Relaxed point defects in CuScSi2O6 (C2/c)

Each is one defect in a periodic cell, named by the atoms that it adds and removes. Nearby atoms may have rearranged, and its site needn't be the most stable one. Unless it was free, the lattice is the bulk crystal's, which may come from another functional.

O in place of one Sc atom (Cu8O49Sc7Si16, charge -5), loosely relaxed in r2SCAN:
80
Lattice="-9.8037 0 0.0164 -3.7306 0 9.9375 -1.8653 9.2707 4.9687" pbc="T T T"
O -6.308 0.127 0.168
O -8.813 0.596 0.769
Si -3.449 0.665 1.212
Si -7.294 0.709 1.335
O -1.885 0.584 1.706
O -6.766 2.18 1.74
O -4.387 0.19 2.405
O -2.349 4.472 2.565
O -9.78 2.455 3.174
O -4.84 4.021 3.275
Cu -6.285 2.25 3.647
Si -9.272 3.912 3.632
Sc -6.287 5.607 3.732
Sc -1.513 0.894 3.774
Si -3.26 3.921 3.751
Cu -11.118 6.895 3.927
O -7.773 7.05 4.024
O -2.838 2.41 4.118
O -7.762 4.039 4.28
O -10.231 4.421 4.857
O -8.135 0.262 5.166
O -3.212 4.781 5.158
O -10.523 1.081 5.631
O -5.991 2.25 5.605
O -5.694 5.222 5.715
O -10.637 6.84 5.822
Cu -7.326 7.19 5.859
Si -5.382 0.82 6.063
Cu -2.372 1.996 6.178
Si -10.162 5.339 6.204
Sc -12.121 8.285 6.231
Si -9.105 0.887 6.32
Sc -7.189 3.751 6.284
Si -4.182 5.361 6.326
O -3.702 6.847 6.713
O -3.972 1.056 6.777
O -8.657 5.222 6.791
O -8.491 2.279 6.866
O -6.336 0.189 7.248
O -11.17 4.767 7.341
O -6.938 7.172 7.641
O -9.116 9.072 7.646
O -4.136 4.453 7.676
O -11.578 8.66 8.226
O -11.533 2.329 8.289
O -6.601 4.079 8.265
Sc -13.04 0.937 8.643
Si -11.08 3.815 8.668
Si -6.214 8.241 8.72
Cu -8.045 2.309 8.774
Sc -7.932 5.799 8.796
Si -10.076 8.543 8.844
Si -5.092 3.951 8.911
Cu -13.12 7.067 8.901
O -4.643 8.591 9.057
O -9.562 3.984 9.226
O -4.622 2.455 9.295
O -9.515 7.097 9.285
O -7.182 9.192 9.708
O -6.425 6.827 9.8
O -12.078 4.314 9.853
O -5.039 4.848 10.247
O -12.223 6.861 10.594
O -7.65 2.149 10.672
O -7.707 5.131 10.774
Si -11.991 5.392 11.088
Cu -4.24 2.455 11.222
Sc -9.016 3.615 11.194
Si -6.156 5.72 11.193
Cu -9.098 6.933 11.219
O -10.485 5.141 11.725
O -5.786 6.93 12.165
O -12.983 4.922 12.303
O -11.045 9.166 12.561
O -8.646 7.06 13.152
O -13.585 8.7 13.228
Si -8.108 8.535 13.555
Si -12.071 8.551 13.654
O -6.63 8.733 14.191
O -9.114 9.02 14.749

O in place of one Sc atom (Cu8O49Sc7Si16, charge -2, atomic moments summing to 1 μB), loosely relaxed in r2SCAN:
80
Lattice="-9.8037 0 0.0164 -3.7306 0 9.9375 -1.8653 9.2707 4.9687" pbc="T T T"
O -6.316 0.191 0.271
O -8.887 0.649 0.93
Si -3.403 0.702 1.071
Si -7.338 0.705 1.427
O -1.855 0.645 1.57
O -6.833 2.182 1.831
O -4.425 0.187 2.226
O -2.34 4.427 2.656
O -9.782 2.611 3.099
O -4.84 3.966 3.235
Sc -1.336 1.11 3.534
Si -9.308 4.081 3.586
Cu -6.387 2.27 3.707
Si -3.321 3.783 3.807
Sc -6.318 5.58 3.751
O -2.877 2.26 4.009
O -7.817 4.069 4.254
O -7.723 7.05 4.303
O -10.301 4.623 4.736
O -8.151 0.096 5.228
O -3.266 4.614 5.194
O -10.472 1.094 5.507
O -5.974 2.174 5.581
O -5.768 5.158 5.7
Si -5.356 0.777 6.095
O -10.653 6.881 6.074
Cu -2.338 0.777 6.201
Sc -7.237 3.652 6.221
Si -10.24 5.352 6.185
Cu -7.228 6.992 6.22
Sc -2.335 8.162 6.211
Si -9.125 0.777 6.342
Si -4.235 5.362 6.262
O -3.831 6.892 6.389
O -8.704 5.155 6.743
O -4.003 1.077 6.926
O -8.495 2.169 6.856
O -6.328 0.103 7.213
O -11.202 4.583 7.244
O -4.168 4.617 7.703
O -9.117 9.047 7.723
O -6.738 7.05 8.138
O -6.651 4.064 8.185
O -11.635 8.549 8.274
O -11.58 2.237 8.44
Si -6.128 8.508 8.515
Si -11.143 3.763 8.636
Cu -8.089 2.27 8.73
Sc -8.148 5.582 8.687
O -4.534 8.642 8.755
Sc -13.129 1.097 8.896
Si -5.16 4.069 8.851
Si -10.106 8.439 8.858
O -9.625 3.961 9.206
O -9.474 7.003 9.235
O -4.684 2.599 9.332
Cu -13.094 7.684 9.702
O -12.128 4.395 9.791
O -6.963 9.109 9.774
O -5.192 5.071 10.142
O -7.636 2.18 10.605
O -7.734 5.009 10.62
O -11.765 6.899 10.644
Si -11.888 5.378 11.066
Cu -13.984 2.563 11.19
Sc -9.098 3.513 11.19
Cu -9.105 6.931 11.181
O -13.981 8.123 11.206
Si -6.309 5.386 11.302
O -6.427 6.917 11.689
O -10.463 5.011 11.755
O -13.003 5.087 12.235
O -11.261 9.105 12.594
Cu -5.107 7.681 12.665
O -8.725 7.002 13.127
Si -8.099 8.437 13.512
O -13.677 8.612 13.648
Si -12.078 8.502 13.863
O -6.568 8.536 14.096
O -9.088 9.039 14.651

O in place of one Sc atom (Cu8O49Sc7Si16, charge -4, atomic moments summing to 1 μB), loosely relaxed in r2SCAN:
80
Lattice="-9.8037 0 0.0164 -3.7306 0 9.9375 -1.8653 9.2707 4.9687" pbc="T T T"
O -6.326 0.251 0.191
O -8.881 0.629 0.805
Si -3.419 0.733 1.076
Si -7.353 0.767 1.33
O -1.884 0.646 1.615
O -6.874 2.23 1.79
O -4.391 0.057 2.189
O -2.518 4.857 2.922
O -9.778 2.626 3.099
O -4.929 4.025 3.332
Sc -1.383 1.181 3.562
Cu -6.435 2.298 3.689
Si -9.319 4.068 3.682
Sc -6.363 5.614 3.77
O -2.877 2.412 3.86
Si -3.4 3.916 3.904
O -7.829 4.045 4.35
O -7.701 7.106 4.352
O -10.327 4.482 4.884
O -8.104 0.161 5.159
O -3.386 4.505 5.41
O -10.474 1.024 5.507
O -6.01 2.195 5.596
O -5.831 5.219 5.799
Cu -2.393 0.469 6.019
Si -5.395 0.768 6.046
O -10.679 6.872 6.028
Sc -2.338 8.205 6.128
Si -9.102 0.778 6.308
Sc -7.255 3.66 6.281
Si -10.263 5.355 6.259
Cu -7.221 7.016 6.28
Si -4.313 5.394 6.411
O -3.824 6.91 6.443
O -3.996 1.029 6.785
O -8.719 5.184 6.8
O -8.522 2.178 6.857
O -6.344 0.077 7.168
O -11.234 4.681 7.371
O -9.099 9.132 7.633
O -4.301 4.737 7.895
O -6.658 7.008 8.213
O -11.6 8.66 8.217
O -6.726 4.006 8.254
O -11.56 2.285 8.503
Si -6.102 8.495 8.564
Sc -3.263 0.983 8.672
Si -11.159 3.809 8.741
Sc -8.14 5.614 8.749
Cu -8.189 2.286 8.786
Si -10.054 8.514 8.779
Si -5.246 3.96 8.963
O -9.463 7.052 9.013
O -4.566 8.747 9.002
O -4.655 2.484 9.24
O -9.609 4.003 9.252
Cu -12.718 7.674 9.511
O -7.093 9.173 9.661
O -12.099 4.416 9.906
O -5.482 4.619 10.412
O -13.548 6.364 10.472
O -7.721 2.214 10.706
O -7.896 5.244 10.783
O -11.323 7.045 10.78
Cu -13.904 2.539 11.148
Si -12.134 5.611 11.073
Sc -9.193 3.64 11.265
Cu -9.404 6.848 11.253
Si -6.395 5.565 11.399
O -6.214 7.121 11.427
O -10.636 5.022 11.851
Cu -14.101 7.491 11.96
O -13.019 5.157 12.448
O -11.142 9.116 12.584
O -8.658 6.994 13.211
O -13.6 8.585 13.408
Si -8.073 8.466 13.503
Si -12.039 8.53 13.804
O -6.577 8.629 14.105
O -9.079 9.143 14.606

O in place of one Si atom (Cu8O49Sc8Si15, charge -4), loosely relaxed in r2SCAN:
80
Lattice="-9.8037 0 0.0164 -3.7306 0 9.9375 -1.8653 9.2707 4.9687" pbc="T T T"
O -8.896 0.364 0.595
Si -3.422 0.734 1.111
O -1.907 0.538 1.703
Cu -8.904 1.64 1.899
O -6.35 1.875 2.201
O -2.381 4.548 2.793
O -4.896 4.107 3.299
O -9.711 2.396 3.435
Sc -1.392 0.993 3.613
Si -9.277 3.913 3.734
Sc -6.353 5.718 3.831
Si -3.395 3.909 3.884
Cu -6.28 2.261 4.009
O -2.838 2.416 4.215
O -7.772 4.11 4.313
O -7.699 7.247 4.253
O -5.265 0.012 4.644
O -8.085 0.197 4.867
O -10.297 4.345 4.92
O -3.347 4.747 5.28
O -10.632 0.588 5.583
O -10.762 6.783 5.558
O -5.852 5.292 5.795
O -5.744 2.302 5.862
Cu -8.264 7.816 5.99
Si -9.073 0.659 6.065
Si -5.223 0.779 6.073
Cu -2.33 2.371 6.143
Sc -12.09 8.302 6.143
Si -10.232 5.394 6.161
Sc -7.254 3.695 6.321
Si -4.343 5.398 6.403
O -8.609 2.145 6.519
O -3.725 0.599 6.665
O -3.796 6.869 6.731
O -8.725 5.254 6.771
O -6.249 0.064 7.102
O -6.236 9.103 7.072
O -11.221 4.999 7.391
O -8.924 8.183 7.662
O -4.308 4.511 7.757
O -11.72 2.54 8.061
O -11.593 8.452 8.176
O -6.812 3.984 8.28
Cu -9.058 2.111 8.444
Si -11.173 3.946 8.641
O -6.569 6.901 8.605
Si -6.2 8.451 8.554
Cu -3.313 6.906 8.694
Si -10.065 8.239 8.746
Sc -13.004 1.003 8.752
Si -5.287 3.758 8.837
Sc -8.196 5.761 8.755
O -4.779 2.256 8.959
O -4.679 8.719 9.128
O -9.635 3.993 9.201
O -9.749 0.691 9.529
O -9.836 6.827 9.543
O -7.131 0.021 9.59
O -12.159 4.436 9.826
O -5.191 4.564 10.25
O -7.685 5.234 10.733
O -12.688 6.797 10.656
O -7.557 2.27 10.999
Sc -4.207 8.276 11.107
Sc -9.149 3.487 11.244
Si -12.125 5.368 11.156
Si -6.163 5.326 11.298
O -11.036 2.762 11.359
Cu -9.169 6.905 11.356
O -5.607 6.822 11.613
O -10.647 5.377 11.813
O -10.867 8.794 12.201
O -13.126 4.832 12.339
O -13.389 8.673 13.021
O -8.599 7.047 13.25
Si -8.057 8.548 13.488
Cu -14.86 6.95 13.558
Si -11.827 8.71 13.554
O -6.54 8.566 14.031

O in place of one Si atom (Cu8O49Sc8Si15, charge -6), loosely relaxed in r2SCAN:
80
Lattice="-9.8037 0 0.0164 -3.7306 0 9.9375 -1.8653 9.2707 4.9687" pbc="T T T"
O -9.191 0.52 0.601
Si -3.403 0.698 1.16
Cu -8.23 1.84 1.299
Cu -6.512 0.133 1.456
O -1.892 0.57 1.733
O -6.925 2.956 1.85
O -2.403 4.526 2.74
O -7.544 0.611 2.969
O -4.889 4.091 3.303
O -9.8 2.377 3.394
Sc -1.369 0.956 3.646
Si -9.292 3.858 3.648
Cu -6.581 2.109 3.777
Sc -6.412 5.664 3.796
Si -3.389 3.909 3.873
O -2.827 2.427 4.223
O -7.884 6.978 4.158
O -7.802 4.039 4.293
O -10.289 4.455 4.802
O -3.341 4.784 5.248
O -10.638 0.547 5.622
O -10.664 6.875 5.61
O -5.78 2.293 5.725
O -5.863 5.274 5.766
Si -5.249 0.808 6.067
Cu -2.296 2.385 6.117
Si -10.164 5.431 6.095
Si -9.102 0.581 6.192
Sc -12.109 8.275 6.178
Sc -7.296 3.612 6.278
Si -4.363 5.413 6.37
O -3.739 0.663 6.652
O -8.658 2.071 6.662
O -8.681 5.23 6.706
O -3.825 6.89 6.672
O -6.208 9.043 7.081
O -6.24 0.158 7.176
O -11.188 4.969 7.278
O -4.289 4.527 7.724
O -11.697 2.547 8.031
O -8.203 7.829 8.009
O -11.459 8.478 8.111
O -6.812 3.961 8.219
Si -6.421 8.27 8.525
Si -11.14 3.975 8.564
Sc -13.062 1.042 8.713
Sc -8.107 5.858 8.651
O -6.217 6.679 8.731
Cu -3.265 7.191 8.65
Si -9.793 8.444 8.671
Cu -9.145 2.016 8.76
Si -5.297 3.785 8.784
O -4.83 2.269 8.866
O -9.604 3.96 9.122
O -4.761 8.723 9.109
O -9.856 6.842 9.29
O -7.121 0.009 9.629
O -9.774 0.408 9.622
O -12.103 4.521 9.738
O -7.119 9.178 9.713
O -5.195 4.509 10.238
O -9.916 9.202 10.166
O -7.665 5.308 10.693
O -12.727 6.832 10.655
O -7.668 2.199 11.038
Sc -4.28 8.291 11.048
Si -12.099 5.416 11.096
Sc -9.058 3.684 11.197
Cu -9.254 7.045 11.183
Si -6.147 5.338 11.257
O -5.59 6.807 11.639
O -10.617 5.518 11.727
O -13.072 4.78 12.246
O -10.961 8.759 12.354
O -13.494 8.649 13.054
O -8.699 7.071 13.179
Si -8.086 8.528 13.49
Cu -14.879 6.945 13.601
Si -11.96 8.46 13.61
O -6.57 8.48 14.022

O in place of one Si atom (Cu8O49Sc8Si15, charge -3, atomic moments summing to 1 μB), loosely relaxed in r2SCAN:
80
Lattice="-9.8037 0 0.0164 -3.7306 0 9.9375 -1.8653 9.2707 4.9687" pbc="T T T"
O -8.917 0.384 0.544
Si -3.43 0.733 1.108
O -1.904 0.585 1.689
O -6.948 2.717 1.901
Cu -8.768 1.517 1.952
O -6.819 1.338 2.446
O -2.414 4.587 2.768
O -4.899 4.063 3.314
O -9.683 2.379 3.4
Sc -1.409 1.021 3.612
Si -9.275 3.897 3.735
Cu -6.171 2.442 3.838
Si -3.374 3.934 3.891
Sc -6.403 5.751 3.86
O -2.816 2.443 4.215
O -7.774 4.099 4.336
O -7.736 7.265 4.265
O -5.256 0.038 4.571
O -8.069 0.165 4.87
O -10.318 4.331 4.903
O -3.346 4.781 5.274
O -10.752 6.79 5.549
O -10.612 0.581 5.558
O -5.755 2.303 5.773
O -5.856 5.299 5.792
Si -5.228 0.787 6.013
Cu -8.251 7.845 6.027
Si -9.06 0.652 6.057
Cu -2.317 2.374 6.134
Si -10.247 5.386 6.142
Sc -2.298 8.299 6.085
Sc -7.265 3.686 6.348
Si -4.348 5.426 6.398
O -8.601 2.131 6.529
O -3.731 0.61 6.616
O -8.738 5.235 6.744
O -3.801 6.9 6.719
O -6.215 9.03 7.023
O -6.245 0.063 7.052
O -11.23 5.017 7.393
O -4.298 4.55 7.759
O -8.896 7.902 7.765
O -11.71 2.532 8.04
O -11.562 8.468 8.125
O -6.818 4.014 8.283
Cu -9.062 2.092 8.461
Si -6.162 8.445 8.535
Si -11.18 3.941 8.621
O -6.497 6.891 8.624
Sc -13.05 1.02 8.704
Sc -8.221 5.898 8.672
Cu -3.307 6.91 8.681
Si -5.289 3.794 8.828
Si -10.096 8.181 8.79
O -4.8 2.283 8.929
O -4.652 8.744 9.109
O -9.639 3.985 9.186
O -7.127 0.122 9.544
O -9.771 0.687 9.566
O -9.921 6.787 9.627
O -12.137 4.343 9.865
O -5.185 4.578 10.251
O -12.679 6.767 10.634
O -7.672 5.312 10.698
O -7.674 2.247 11.101
Si -12.124 5.341 11.149
Sc -4.181 8.286 11.09
Sc -9.001 3.697 11.152
Si -6.146 5.377 11.277
Cu -9.256 6.961 11.417
O -5.587 6.859 11.609
O -10.638 5.298 11.812
O -10.872 8.806 12.216
O -13.116 4.822 12.344
O -13.399 8.701 13.004
O -8.648 7.082 13.274
Si -8.075 8.585 13.462
Cu -14.843 6.982 13.556
Si -11.85 8.73 13.558
O -6.559 8.577 14.004

O in place of one Si atom (Cu8O49Sc8Si15, charge -5, atomic moments summing to 1 μB), loosely relaxed in r2SCAN:
80
Lattice="-9.8037 0 0.0164 -3.7306 0 9.9375 -1.8653 9.2707 4.9687" pbc="T T T"
O -9.166 0.512 0.596
Si -3.399 0.725 1.15
Cu -8.325 1.858 1.406
Cu -6.514 0.354 1.54
O -1.898 0.566 1.738
O -6.894 2.904 1.808
O -2.423 4.532 2.739
O -7.498 0.672 3.078
O -9.786 2.381 3.297
O -4.906 4.049 3.314
Sc -1.393 0.997 3.646
Si -9.29 3.856 3.637
Cu -6.48 2.228 3.68
Sc -6.427 5.674 3.823
Si -3.394 3.915 3.881
O -2.821 2.435 4.236
O -7.903 6.976 4.172
O -7.793 3.999 4.285
O -10.292 4.405 4.804
O -3.348 4.795 5.248
O -10.637 0.546 5.602
O -10.672 6.844 5.584
O -5.812 2.256 5.689
O -5.865 5.265 5.773
Si -5.272 0.777 6.049
Cu -2.317 2.365 6.142
Si -10.174 5.404 6.086
Si -9.109 0.574 6.199
Sc -12.092 8.256 6.175
Sc -7.305 3.598 6.299
Si -4.365 5.417 6.38
O -3.755 0.644 6.627
O -8.666 2.066 6.671
O -8.687 5.205 6.691
O -3.824 6.896 6.685
O -6.265 9.118 7.077
O -6.247 0.138 7.176
O -11.189 4.953 7.283
O -4.281 4.525 7.729
O -8.27 7.838 7.909
O -11.702 2.521 8.059
O -11.376 8.445 8.074
O -6.806 3.96 8.221
Si -6.393 8.291 8.506
Si -11.139 3.957 8.568
Sc -8.106 5.867 8.616
Sc -3.283 1.012 8.677
O -6.241 6.698 8.673
Cu -13.019 7.181 8.66
Si -9.757 8.428 8.687
Cu -9.136 1.982 8.752
Si -5.289 3.782 8.786
O -4.823 2.265 8.87
O -9.6 3.942 9.119
O -4.762 8.731 9.087
O -9.794 6.838 9.356
O -7.131 0.021 9.628
O -9.815 0.396 9.678
O -7.154 9.133 9.698
O -12.091 4.492 9.758
O -5.191 4.511 10.238
O -9.926 9.177 10.189
O -12.695 6.838 10.64
O -7.66 5.322 10.68
O -7.667 2.226 11.017
Sc -4.271 8.285 11.037
Si -12.08 5.419 11.094
Sc -9.031 3.727 11.171
Cu -9.271 7.066 11.242
Si -6.145 5.339 11.253
O -5.58 6.807 11.625
O -10.594 5.481 11.734
O -13.057 4.802 12.253
O -10.975 8.781 12.39
O -13.503 8.651 13.05
O -8.71 7.067 13.208
Si -8.091 8.526 13.501
Cu -14.877 6.927 13.585
Si -11.981 8.46 13.631
O -6.572 8.483 14.027

Cu in place of one O atom (Cu9O47Sc8Si16, charge +1), loosely relaxed in r2SCAN:
80
Lattice="-9.8037 0 0.0164 -3.7306 0 9.9375 -1.8653 9.2707 4.9687" pbc="T T T"
O -6.294 0.24 0.214
O -8.842 0.474 0.742
Si -3.42 0.742 1.142
Cu -10.182 2.29 1.264
Si -7.33 0.713 1.39
Cu -7.645 2.9 1.572
O -1.9 0.64 1.739
O -4.417 0.29 2.355
O -2.366 4.37 2.634
O -9.78 2.438 3.178
O -4.855 3.914 3.246
Cu -6.282 2.228 3.396
Si -9.306 3.913 3.673
Sc -11.195 0.985 3.752
Sc -6.304 5.645 3.764
Cu -11.171 6.93 3.776
Si -3.32 3.851 3.855
O -7.77 3.997 4.234
O -2.795 2.391 4.301
O -7.718 7.055 4.289
O -10.301 4.373 4.859
O -3.276 4.857 5.126
O -8.168 0.208 5.154
O -5.845 2.178 5.536
O -10.669 0.619 5.738
O -5.777 5.225 5.727
O -10.716 6.829 5.694
Si -5.322 0.743 6.076
Si -10.218 5.363 6.15
Sc -7.204 3.58 6.207
Cu -7.213 6.985 6.198
Sc -2.347 8.212 6.206
Si -9.148 0.738 6.34
Cu -12.118 2.319 6.262
Si -4.256 5.348 6.33
O -3.799 0.639 6.694
O -8.685 5.243 6.713
O -8.649 2.218 6.767
O -3.777 6.826 6.776
O -6.299 0.255 7.293
O -11.201 4.872 7.355
O -4.176 4.356 7.619
O -9.084 8.986 7.65
O -6.703 7.061 8.103
O -11.623 2.397 8.198
O -6.682 3.992 8.211
O -11.61 8.623 8.219
Si -11.108 3.867 8.625
Sc -8.122 5.681 8.645
Si -6.22 8.53 8.586
Sc -3.267 0.968 8.686
Cu -8.149 2.277 8.688
Cu -3.271 6.922 8.686
Si -5.163 3.868 8.818
Si -10.098 8.492 8.831
O -9.587 4.021 9.215
O -4.701 8.645 9.191
O -4.654 2.399 9.283
O -9.578 7.022 9.281
O -7.22 8.979 9.786
O -12.094 4.318 9.883
O -5.08 4.855 10.114
O -7.639 2.218 10.613
O -12.552 6.875 10.622
O -7.568 5.324 10.659
Sc -8.844 3.759 11.13
Si -12.081 5.427 11.108
Cu -9.081 7.043 11.186
Sc -13.995 8.289 11.203
Si -6.052 5.386 11.303
O -10.572 5.171 11.715
O -5.555 6.846 11.765
O -13.075 4.911 12.307
O -10.951 9.055 12.624
O -8.635 7.053 13.093
O -13.459 8.651 13.184
Si -8.115 8.525 13.55
Si -11.946 8.542 13.805
O -6.595 8.613 14.146
O -9.09 9.019 14.763

Cu in place of one O atom (Cu9O47Sc8Si16, charge -1), loosely relaxed in r2SCAN:
80
Lattice="-9.8037 0 0.0164 -3.7306 0 9.9375 -1.8653 9.2707 4.9687" pbc="T T T"
O -8.883 0.693 0.82
Si -3.381 0.741 1.115
Si -7.383 1.08 1.489
O -1.882 0.625 1.733
O -4.398 0.252 2.288
O -7.267 2.489 2.336
O -2.383 4.397 2.675
O -9.878 2.457 3.229
O -4.9 3.917 3.223
Sc -1.405 1.005 3.726
Si -9.318 3.908 3.668
Sc -6.308 5.613 3.75
Si -3.386 3.844 3.827
Cu -6.423 2.291 4.037
O -7.694 7.023 4.244
O -2.87 2.369 4.259
O -7.837 4.097 4.336
O -10.321 4.399 4.864
O -8.115 0.37 4.979
O -3.327 4.801 5.144
O -10.655 0.631 5.694
O -10.69 6.857 5.7
O -5.756 2.229 5.849
O -5.813 5.231 5.752
Si -5.261 0.717 6.145
Si -9.102 0.65 6.238
Cu -2.319 2.326 6.165
Si -10.22 5.38 6.155
Cu -7.371 7.179 6.158
Sc -12.101 8.259 6.222
Sc -7.255 3.645 6.261
Si -4.29 5.368 6.324
O -3.743 0.572 6.722
O -3.761 6.852 6.708
O -8.602 2.082 6.836
O -8.712 5.225 6.771
O -6.262 0.101 7.267
O -11.227 4.903 7.347
O -9.09 9.096 7.545
O -4.219 4.444 7.662
O -11.639 2.423 8.091
O -6.812 7.097 8.089
O -6.722 3.967 8.247
O -11.606 8.638 8.198
Si -11.145 3.876 8.606
Cu -3.265 6.903 8.629
Si -6.245 8.542 8.558
Sc -12.962 0.956 8.722
Cu -8.028 2.286 8.681
Si -10.056 8.568 8.731
Si -5.187 3.848 8.825
Sc -8.191 5.658 8.763
O -4.661 2.365 9.195
O -9.63 4.011 9.214
O -9.578 7.103 9.221
O -4.726 8.617 9.158
O -7.205 9.107 9.746
Cu -9.71 1.084 9.789
O -12.132 4.296 9.835
O -5.151 4.789 10.15
O -7.622 2.222 10.604
O -12.63 6.771 10.553
O -7.659 5.316 10.701
Si -12.109 5.34 11.09
Cu -4.215 2.343 11.181
Sc -9.365 3.403 11.24
Cu -9.171 6.917 11.209
Sc -13.979 8.211 11.167
Si -6.153 5.364 11.308
O -10.586 5.265 11.686
O -5.598 6.829 11.721
O -10.896 8.597 12.158
O -13.093 4.884 12.302
O -13.415 8.569 13.104
O -8.54 6.955 13.194
Si -8.028 8.437 13.563
Si -11.785 8.527 13.592
Cu -14.801 6.95 13.666
O -6.508 8.607 14.141
O -8.996 9.01 14.742

Cu in place of one O atom (Cu9O47Sc8Si16, charge -3), loosely relaxed in r2SCAN:
80
Lattice="-9.8037 0 0.0164 -3.7306 0 9.9375 -1.8653 9.2707 4.9687" pbc="T T T"
O -8.766 0.669 0.836
Si -3.305 0.817 1.292
Cu -10.181 2.322 1.266
Si -7.199 0.899 1.468
O -1.79 0.557 1.839
O -7.072 2.364 2.212
O -4.3 0.038 2.326
O -2.357 4.501 2.746
O -4.886 3.941 3.225
O -9.799 2.389 3.297
O -7.988 6.6 3.598
Si -9.231 3.858 3.655
Sc -6.285 5.562 3.678
Sc -11.144 0.99 3.841
Si -3.38 3.856 3.826
Cu -6.363 2.275 3.999
O -2.831 2.385 4.241
O -7.73 4.025 4.253
O -10.215 4.5 4.788
O -8.116 0.328 5.105
O -3.34 4.769 5.183
O -5.826 5.336 5.724
O -10.67 6.918 5.653
O -10.66 0.602 5.777
O -5.733 2.26 5.857
Cu -8.097 7.838 5.914
Cu -2.326 2.342 6.13
Si -10.135 5.457 6.091
Si -5.25 0.75 6.179
Sc -7.213 3.722 6.24
O -8.717 2.397 6.297
Si -4.319 5.397 6.324
Sc -12.073 8.291 6.278
Si -9.105 0.736 6.398
O -8.626 5.457 6.706
O -3.712 6.846 6.735
O -3.741 0.595 6.773
O -6.255 0.136 7.295
O -11.145 4.941 7.262
O -4.294 4.466 7.663
O -9.074 9.032 7.679
O -11.737 2.514 8.04
Cu -9.029 2.12 8.212
O -6.776 3.93 8.262
O -11.582 8.604 8.274
O -6.666 6.963 8.437
Si -11.144 3.934 8.535
Cu -3.259 6.876 8.672
Si -6.177 8.459 8.673
Sc -12.929 0.987 8.758
Si -5.249 3.839 8.835
Sc -8.138 5.649 8.784
Si -10.056 8.537 8.867
O -9.613 3.989 9.122
O -4.645 2.385 9.223
O -4.656 8.639 9.248
O -9.585 7.041 9.251
O -12.125 4.397 9.728
O -7.104 0.045 9.801
Cu -9.485 0.66 9.842
O -7.157 9.147 9.781
O -5.199 4.771 10.166
O -12.64 6.739 10.619
O -7.708 5.262 10.751
Sc -9.18 3.312 11.133
Si -12.053 5.305 11.089
O -7.39 2.363 11.161
Sc -13.948 8.216 11.216
Si -6.192 5.37 11.314
Cu -9.601 7.047 11.31
O -10.502 5.143 11.579
O -5.635 6.85 11.695
O -10.879 8.448 12.059
O -13.057 4.641 12.171
O -13.412 8.637 13.127
O -8.613 7.072 13.39
Si -11.786 8.235 13.498
Cu -14.869 6.986 13.627
Si -8.064 8.556 13.649
O -6.524 8.669 14.21

Cu in place of one O atom (Cu9O47Sc8Si16, charge -2, atomic moments summing to 0.7 μB), loosely relaxed in r2SCAN:
80
Lattice="-9.8037 0 0.0164 -3.7306 0 9.9375 -1.8653 9.2707 4.9687" pbc="T T T"
O -8.71 0.665 0.765
Si -3.257 0.927 1.236
Si -7.125 0.764 1.352
O -1.75 0.65 1.768
O -6.829 2.25 2.018
O -4.282 0.145 2.255
O -2.349 4.535 2.765
O -4.868 4.029 3.281
O -9.734 2.31 3.398
Si -9.259 3.815 3.685
Sc -6.323 5.58 3.729
Sc -11.186 0.999 3.796
Cu -6.347 2.284 3.887
Si -3.357 3.909 3.874
O -2.815 2.435 4.278
O -7.768 4.01 4.322
O -10.249 4.429 4.839
O -8.129 0.384 5.021
Cu -7.372 9.215 5.108
O -3.324 4.83 5.22
O -10.733 6.89 5.603
O -10.686 0.636 5.746
Cu -7.873 7.057 5.722
O -5.786 2.278 5.799
O -5.85 5.285 5.761
Si -5.26 0.782 6.123
Si -10.211 5.447 6.1
Cu -12.119 2.417 6.216
Si -9.13 0.702 6.264
Sc -7.277 3.593 6.328
Si -4.339 5.427 6.35
Sc -12.093 8.304 6.256
O -3.752 0.665 6.73
O -8.669 5.433 6.692
O -3.772 6.903 6.727
O -8.706 2.159 6.822
O -6.257 0.153 7.239
O -11.168 5.016 7.331
O -9.084 9.005 7.631
O -4.26 4.509 7.694
O -11.699 2.603 8.127
O -11.596 8.593 8.242
O -6.754 3.986 8.261
O -6.695 7.022 8.351
Si -6.203 8.522 8.585
Sc -12.953 1.044 8.732
Si -11.165 4.061 8.653
Cu -3.285 6.83 8.672
Cu -9.562 1.854 8.833
Si -5.231 3.879 8.848
Sc -8.129 5.689 8.771
Si -10.062 8.54 8.812
O -9.596 4.015 9.149
O -4.636 2.418 9.217
O -4.692 8.697 9.185
O -9.577 7.083 9.324
O -7.171 9.198 9.715
O -7.125 0.103 9.755
O -12.074 4.584 9.851
O -5.197 4.806 10.178
O -12.705 6.827 10.604
O -7.695 5.295 10.749
O -7.385 2.453 11.08
Sc -4.229 8.255 11.142
Cu -13.656 2.444 11.166
Sc -9.1 3.527 11.174
Si -6.178 5.392 11.326
Si -12.025 5.501 11.322
Cu -9.283 7.008 11.328
O -10.417 5.14 11.63
O -5.682 6.893 11.696
O -13.059 4.473 12.138
O -10.866 8.643 12.167
O -11.886 6.466 12.922
O -13.438 8.628 13.092
O -8.666 7.117 13.333
Si -11.888 8.062 13.398
Cu -5.155 6.996 13.607
Si -8.077 8.595 13.6
O -6.553 8.701 14.182
